Relaxed structures: Pm-3m LaZn(110) on Im-3m W(110)

3 cells of LaZn(110) on 8 of W(110), with [1-11] along [001]; the film is strained by −2.4% and −2.4% in the plane and +2.6% along its normal. The learned potential PET-MAD placed the film on the substrate, for up to three pairs of terminations. DFT then relaxed up to 6 Å on each side of the interface, with the rest of the substrate held and the rest of the film rigid, and the same atoms of each slab alone.

The interface (15 La, 48 W and 15 Zn atoms), relaxed in r2SCAN+rVV10:
78
Lattice="3.6475 5.1584 0 -7.295 5.1584 0 0 0 38.4" pbc="T T F"
W -1.823 1.292 6.975
W 0.913 1.292 6.975
W -5.47 3.871 6.975
W -2.735 3.872 6.975
W 0.001 3.871 6.975
W 2.737 3.871 6.975
W -3.647 6.451 6.975
W -0.911 6.451 6.975
W 0.001 0.001 9.126
W -3.646 2.58 9.126
W -0.911 2.58 9.126
W 1.825 2.581 9.126
W -4.558 5.16 9.126
W -1.823 5.16 9.126
W 0.913 5.16 9.126
W -2.734 7.739 9.126
W -1.824 1.29 11.354
W 0.912 1.29 11.354
W -5.471 3.869 11.354
W -2.736 3.869 11.354
W 0 3.869 11.354
W 2.736 3.869 11.354
W -3.647 6.448 11.354
W -0.912 6.448 11.354
W -0.004 0.003 13.594
W -3.645 2.577 13.595
W -0.916 2.582 13.596
W -4.556 5.155 13.596
W -1.827 5.16 13.595
W 0.912 5.156 13.591
W -5.468 7.734 13.594
W -2.736 7.74 13.591
W -1.826 1.293 15.838
W 0.911 1.29 15.82
W -5.468 3.871 15.817
W -2.736 3.869 15.845
W -0.004 3.867 15.817
W 2.735 3.869 15.82
W -3.647 6.445 15.839
W -0.913 6.448 15.822
W -0.006 0.014 18.016
W -0.935 2.587 18.036
W -4.539 5.151 18.037
W 0.893 5.158 18.019
W -5.466 7.728 18.017
W -2.719 7.737 18.02
W -1.806 5.153 18.052
W -0.02 7.742 18.052
Zn -2.745 3.872 20.245
Zn 2.08 6.184 20.172
Zn -3.917 6.714 20.173
La 0.651 3.258 20.678
La -6.143 4.478 20.676
La -0.919 6.448 20.827
La -2.118 2.167 23.192
La -3.366 5.569 23.191
La 2.728 3.868 23.355
Zn 0.905 1.291 23.456
Zn -0.313 4.7 23.515
Zn -1.526 8.199 23.515
La 0.293 3.011 26.049
Zn -2.747 3.871 26.049
La -5.787 4.73 26.049
Zn 2.116 5.59 26.049
La -0.923 6.45 26.049
Zn -3.963 7.31 26.049
La -2.137 2.142 28.632
La 2.726 3.861 28.632
La -3.353 5.581 28.632
Zn 0.907 1.292 28.903
Zn -0.309 4.731 28.903
Zn -1.525 8.17 28.903
Zn -2.757 3.871 31.205
Zn 2.106 5.59 31.205
Zn -3.973 7.31 31.205
La 0.282 3.013 31.459
La -5.798 4.732 31.459
La -0.934 6.452 31.459

The strained slab of Pm-3m LaZn(110) alone (15 La and 15 Zn atoms), relaxed in r2SCAN+rVV10:
30
Lattice="3.6475 5.1584 0 -7.295 5.1584 0 0 0 24" pbc="T T F"
La 0.329 3.026 6.582
La -5.755 4.74 6.593
La -0.897 6.456 6.582
Zn -2.713 3.873 6.889
Zn 2.147 5.613 6.89
Zn -3.931 7.319 6.898
Zn 0.929 1.312 9.108
Zn -0.29 4.742 9.107
Zn -1.509 8.165 9.109
La -2.113 2.163 9.422
La -3.333 5.592 9.421
La -4.542 9.048 9.42
La 0.321 3.02 12.002
Zn -2.719 3.879 12.002
La -5.758 4.739 12.002
Zn 2.144 5.599 12.002
La -0.895 6.458 12.002
Zn -3.935 7.318 12.002
La -2.109 2.151 14.585
La -3.325 5.59 14.585
La -4.541 9.028 14.585
Zn -0.281 4.74 14.856
Zn -6.36 6.459 14.856
Zn -1.497 8.179 14.856
Zn -2.729 3.879 17.158
Zn 2.134 5.599 17.158
Zn -3.945 7.318 17.158
La 0.31 3.021 17.412
La -5.769 4.741 17.412
La -0.906 6.46 17.412
